Relaxed structures: Cmcm ScGe2(010) on Pnma CuSbS2(001)

3 cells of ScGe2(010) on 2 of CuSbS2(001), with [001] along [010]; the film is strained by +4.1% and −0.2% in the plane and −1.8% along its normal. The learned potential PET-MAD placed the film on the substrate, for up to three pairs of terminations. DFT then relaxed up to 6 Å on each side of the interface, with the rest of the substrate held and the rest of the film rigid, and the same atoms of each slab alone.

The interface (16 Cu, 24 Ge, 32 S, 16 Sb and 12 Sc atoms), relaxed in r2SCAN+rVV10:
100
Lattice="3.7688 0 0 0 12.0849 0 0 0 56" pbc="T T F"
S 0.941 2.344 7.346
S 0.941 8.387 7.346
Cu 0.945 4.447 8.012
Cu 0.945 10.49 8.012
S 2.829 5.472 8.438
S 2.829 11.514 8.438
Sb 2.827 1.809 8.989
Sb 2.827 7.851 8.989
Sb 0.94 4.441 10.97
Sb 0.94 10.484 10.97
S 0.942 0.787 11.431
S 0.942 6.83 11.431
Cu 2.827 1.506 12.497
Cu 2.827 7.549 12.497
S 2.827 3.78 12.583
S 2.827 9.822 12.583
S 2.827 0.758 14.649
S 2.827 6.801 14.649
Cu 2.827 4.528 14.736
Cu 2.827 10.57 14.736
S 0.942 3.773 15.819
S 0.942 9.816 15.819
Sb 0.942 1.37 16.303
Sb 0.942 7.412 16.303
Sb 2.827 4.672 18.137
Sb 2.827 10.715 18.137
S 2.827 2.269 18.621
S 2.827 8.311 18.621
Cu 0.942 1.515 19.704
Cu 0.942 7.557 19.704
S 0.942 5.284 19.791
S 0.942 11.327 19.791
S 0.942 2.263 21.857
Cu 0.942 4.536 21.943
S 0.942 8.305 21.857
Cu 0.942 10.579 21.943
S 2.827 5.29 23.027
S 2.827 11.333 23.027
Sb 2.827 1.651 23.511
Sb 2.827 7.694 23.511
Sb 0.942 4.391 25.344
Sb 0.942 10.434 25.344
S 0.942 0.752 25.828
S 0.942 6.795 25.828
Cu 2.827 1.506 26.912
Cu 2.827 7.549 26.912
S 2.827 3.78 26.998
S 2.827 9.822 26.998
S 2.827 0.758 29.065
S 2.827 6.801 29.065
Cu 2.827 4.528 29.151
Cu 2.827 10.57 29.151
S 0.925 3.714 30.082
S 0.949 9.873 30.161
Sb 0.967 7.551 30.672
Sb 0.93 1.349 30.753
Sb 0.165 4.922 32.444
Sb 2.803 11.223 32.7
S 3.262 2.821 33.68
S 2.944 8.974 33.739
S 1.017 5.983 34.673
Cu 1.406 3.539 34.775
Cu 1.077 8.272 34.754
S 3.736 11.969 34.832
Sc 3.07 10.046 36.313
Sc 3.146 1.834 36.369
Sc 2.998 5.937 36.473
Ge 1.213 3.831 37.166
Ge 1.171 8.035 37.162
Ge 1.264 11.991 37.301
Ge 3.094 3.876 38.839
Ge 3.069 7.993 38.83
Ge 3.135 11.981 38.961
Sc 1.192 5.939 39.443
Sc 1.23 1.899 39.508
Sc 1.216 9.974 39.501
Ge 3.103 1.903 41.702
Ge 1.219 3.917 41.675
Ge 3.103 5.931 41.702
Ge 1.219 7.945 41.675
Ge 3.103 9.96 41.702
Ge 1.219 11.974 41.675
Sc 3.102 3.918 43.877
Sc 3.102 7.946 43.877
Sc 3.102 11.974 43.877
Ge 1.218 1.904 44.506
Ge 1.218 5.932 44.506
Ge 1.218 9.96 44.506
Ge 3.103 1.905 46.269
Ge 3.103 5.933 46.269
Ge 3.103 9.962 46.269
Sc 1.216 3.918 46.732
Sc 1.216 7.946 46.732
Sc 1.216 11.974 46.732
Ge 1.225 1.916 48.968
Ge 3.1 3.914 48.985
Ge 1.225 5.945 48.968
Ge 3.1 7.943 48.985
Ge 1.225 9.973 48.968
Ge 3.1 11.971 48.985

The strained slab of Cmcm ScGe2(010) alone (24 Ge and 12 Sc atoms), relaxed in r2SCAN+rVV10:
36
Lattice="3.7688 0 0 0 12.0849 0 0 0 25.6" pbc="T T F"
Sc 3.103 1.793 6.712
Sc 3.103 5.822 6.712
Sc 3.103 9.85 6.712
Ge 1.218 3.808 6.91
Ge 1.218 7.836 6.91
Ge 1.218 11.864 6.91
Ge 3.103 3.807 8.771
Ge 3.103 7.835 8.771
Ge 3.103 11.864 8.771
Sc 1.218 1.793 9.389
Sc 1.218 5.821 9.389
Sc 1.218 9.849 9.389
Ge 3.104 1.792 11.601
Ge 1.22 3.806 11.574
Ge 3.104 5.82 11.601
Ge 1.22 7.834 11.574
Ge 3.104 9.849 11.601
Ge 1.22 11.863 11.574
Sc 3.103 3.807 13.776
Sc 3.103 7.835 13.776
Sc 3.103 11.863 13.776
Ge 1.219 1.792 14.405
Ge 1.219 5.821 14.405
Ge 1.219 9.849 14.405
Ge 3.104 1.794 16.168
Ge 3.104 5.822 16.168
Ge 3.104 9.85 16.168
Sc 1.217 3.807 16.631
Sc 1.217 7.835 16.631
Sc 1.217 11.863 16.631
Ge 1.226 1.805 18.867
Ge 3.101 3.803 18.885
Ge 1.226 5.834 18.867
Ge 3.101 7.831 18.885
Ge 1.226 9.862 18.867
Ge 3.101 11.86 18.885

The interface (16 Cu, 24 Ge, 32 S, 16 Sb and 12 Sc atoms), relaxed in r2SCAN+rVV10:
100
Lattice="3.7688 0 0 0 12.0849 0 0 0 56" pbc="T T F"
Sb 0.948 4.495 7.274
Sb 0.948 10.537 7.274
S 0.947 0.781 7.653
S 0.947 6.824 7.653
Cu 2.834 1.495 8.721
Cu 2.834 7.538 8.721
S 2.831 3.757 8.85
S 2.831 9.799 8.85
S 2.822 0.765 10.886
S 2.822 6.808 10.886
Cu 2.826 4.528 10.985
Cu 2.826 10.571 10.985
S 0.942 3.773 12.044
S 0.942 9.816 12.044
Sb 0.942 1.37 12.528
Sb 0.942 7.412 12.528
Sb 2.827 4.672 14.361
Sb 2.827 10.715 14.361
S 2.827 2.269 14.846
S 2.827 8.311 14.846
Cu 0.942 1.515 15.929
Cu 0.942 7.557 15.929
S 0.942 5.284 16.015
S 0.942 11.327 16.015
S 0.942 2.263 18.082
S 0.942 8.305 18.082
Cu 0.942 4.536 18.168
Cu 0.942 10.579 18.168
S 2.827 5.29 19.252
S 2.827 11.333 19.252
Sb 2.827 1.651 19.736
Sb 2.827 7.694 19.736
Sb 0.942 4.391 21.569
Sb 0.942 10.434 21.569
S 0.942 0.752 22.053
S 0.942 6.795 22.053
Cu 2.827 1.506 23.137
Cu 2.827 7.549 23.137
S 2.827 3.78 23.223
S 2.827 9.822 23.223
S 2.827 0.758 25.29
S 2.827 6.801 25.29
Cu 2.827 4.528 25.376
Cu 2.827 10.57 25.376
S 0.942 3.773 26.459
S 0.942 9.816 26.459
Sb 0.942 1.37 26.943
Sb 0.942 7.412 26.943
Sb 2.827 4.672 28.776
Sb 2.827 10.715 28.776
S 2.827 2.269 29.261
S 2.827 8.311 29.261
Cu 0.942 1.464 30.262
S 0.942 5.331 30.428
Cu 0.942 7.61 30.361
S 0.942 11.295 30.458
S 0.942 2.246 32.367
S 0.941 8.441 32.448
Cu 0.942 4.493 32.526
Cu 0.943 10.703 32.741
S 2.826 5.113 33.69
S 2.827 11.466 33.842
Sb 2.823 7.526 34
Sb 2.826 1.882 34.07
Sc 2.829 4.043 36.179
Sc 2.829 11.864 36.403
Ge 0.945 1.93 36.68
Sc 2.829 8.018 36.792
Ge 0.945 5.987 36.903
Ge 0.945 9.985 37.026
Ge 2.829 1.943 38.494
Ge 2.829 5.873 38.705
Ge 2.829 10.033 38.837
Sc 0.945 3.873 39.262
Sc 0.945 12.078 39.269
Sc 0.945 7.937 39.352
Ge 0.946 1.917 41.495
Ge 2.83 3.932 41.522
Ge 0.946 5.946 41.495
Ge 2.83 7.96 41.522
Ge 0.946 9.974 41.495
Ge 2.83 11.988 41.522
Sc 2.829 1.918 43.697
Sc 2.829 5.946 43.697
Sc 2.829 9.975 43.697
Ge 0.945 3.932 44.326
Ge 0.945 7.96 44.326
Ge 0.945 11.989 44.326
Ge 2.83 3.933 46.089
Ge 2.83 7.962 46.089
Ge 2.83 11.99 46.089
Sc 0.943 1.918 46.552
Sc 0.943 5.946 46.552
Sc 0.943 9.975 46.552
Ge 2.827 1.914 48.806
Ge 0.952 3.945 48.788
Ge 2.827 5.943 48.806
Ge 0.952 7.973 48.788
Ge 2.827 9.971 48.806
Ge 0.952 12.001 48.788

The interface (16 Cu, 24 Ge, 32 S, 16 Sb and 12 Sc atoms), relaxed in r2SCAN+rVV10:
100
Lattice="3.7688 0 0 0 12.0849 0 0 0 56" pbc="T T F"
S 0.941 2.344 7.391
S 0.941 8.387 7.391
Cu 0.945 4.447 8.057
Cu 0.945 10.49 8.057
S 2.829 5.472 8.483
S 2.829 11.514 8.483
Sb 2.827 1.809 9.033
Sb 2.827 7.851 9.033
Sb 0.94 4.441 11.015
Sb 0.94 10.484 11.015
S 0.942 0.787 11.476
S 0.942 6.83 11.476
Cu 2.827 1.506 12.541
Cu 2.827 7.549 12.541
S 2.827 3.78 12.628
S 2.827 9.822 12.628
S 2.827 0.758 14.694
S 2.827 6.801 14.694
Cu 2.827 4.528 14.781
Cu 2.827 10.57 14.781
S 0.942 3.773 15.864
S 0.942 9.816 15.864
Sb 0.942 1.37 16.348
Sb 0.942 7.412 16.348
Sb 2.827 4.672 18.181
Sb 2.827 10.715 18.181
S 2.827 2.269 18.666
S 2.827 8.311 18.666
Cu 0.942 1.515 19.749
Cu 0.942 7.557 19.749
S 0.942 5.284 19.835
S 0.942 11.327 19.835
S 0.942 2.263 21.902
S 0.942 8.305 21.902
Cu 0.942 4.536 21.988
Cu 0.942 10.579 21.988
S 2.827 5.29 23.072
S 2.827 11.333 23.072
Sb 2.827 1.651 23.556
Sb 2.827 7.694 23.556
Sb 0.942 4.391 25.389
Sb 0.942 10.434 25.389
S 0.942 0.752 25.873
S 0.942 6.795 25.873
Cu 2.827 1.506 26.957
S 2.827 3.78 27.043
Cu 2.827 7.549 26.957
S 2.827 9.822 27.043
S 2.827 0.758 29.11
S 2.827 6.801 29.11
Cu 2.827 4.528 29.196
Cu 2.827 10.57 29.196
S 0.945 3.763 30.206
S 0.923 9.82 30.233
Sb 0.921 1.383 30.765
Sb 0.953 7.438 30.769
Sb 2.924 4.733 32.496
Sb 2.645 10.743 32.584
S 2.83 2.361 33.081
S 2.87 8.382 33.163
S 1.16 5.386 34.216
S 0.68 11.496 34.236
Cu 0.874 1.788 34.43
Cu 1.123 7.71 34.542
Ge 3.757 2.949 36.475
Ge 1.977 4.918 36.534
Ge 1.813 8.993 36.52
Ge 1.899 1.137 36.579
Ge 3.664 7.139 36.632
Ge 3.453 11.061 36.594
Sc 0.072 1.043 38.736
Sc 0.15 5.067 38.655
Sc 0.066 9.108 38.742
Ge 1.994 3.073 39.405
Ge 1.993 7.084 39.404
Ge 1.971 11.118 39.391
Ge 0.1 3.058 41.109
Ge 0.1 7.086 41.109
Ge 0.1 11.114 41.109
Sc 1.984 1.044 41.741
Sc 1.984 5.072 41.741
Sc 1.984 9.1 41.741
Ge 0.1 1.043 43.943
Ge 1.985 3.057 43.916
Ge 0.1 5.071 43.943
Ge 1.985 7.085 43.916
Ge 0.1 9.099 43.943
Ge 1.985 11.113 43.916
Sc 0.098 3.051 46.073
Sc 0.098 7.079 46.073
Sc 0.098 11.108 46.073
Ge 1.984 1.039 46.813
Ge 1.984 5.068 46.813
Ge 1.984 9.096 46.813
Ge 0.096 1.043 48.656
Ge 0.096 5.071 48.656
Ge 0.096 9.099 48.656
Sc 1.98 3.057 48.801
Sc 1.98 7.086 48.801
Sc 1.98 11.114 48.801

The strained slab of Cmcm ScGe2(010) alone (24 Ge and 12 Sc atoms), relaxed in r2SCAN+rVV10:
36
Lattice="3.7688 0 0 0 12.0849 0 0 0 25.6" pbc="T T F"
Ge 0.002 7.186 6.65
Ge 0.002 11.214 6.65
Ge 1.887 1.102 6.691
Ge 0.002 3.158 6.651
Ge 1.887 5.13 6.691
Ge 1.887 9.158 6.691
Sc 0.003 1.137 8.899
Sc 0.003 5.164 8.899
Sc 0.003 9.193 8.898
Ge 1.887 3.15 9.427
Ge 1.887 7.178 9.427
Ge 1.887 11.207 9.427
Ge 0.003 3.147 11.193
Ge 0.003 7.176 11.193
Ge 0.003 11.204 11.193
Sc 1.887 1.133 11.825
Sc 1.887 5.162 11.825
Sc 1.887 9.19 11.825
Ge 0.003 1.132 14.027
Ge 1.888 3.146 14
Ge 0.003 5.161 14.027
Ge 1.888 7.175 14
Ge 0.003 9.189 14.027
Ge 1.888 11.203 14
Sc 0.001 3.141 16.157
Sc 0.001 7.169 16.157
Sc 0.001 11.197 16.157
Ge 1.886 1.129 16.897
Ge 1.886 5.158 16.897
Ge 1.886 9.186 16.897
Ge 3.767 1.132 18.74
Ge 3.767 5.161 18.74
Ge 3.767 9.189 18.74
Sc 1.883 3.147 18.885
Sc 1.883 7.175 18.885
Sc 1.883 11.204 18.885
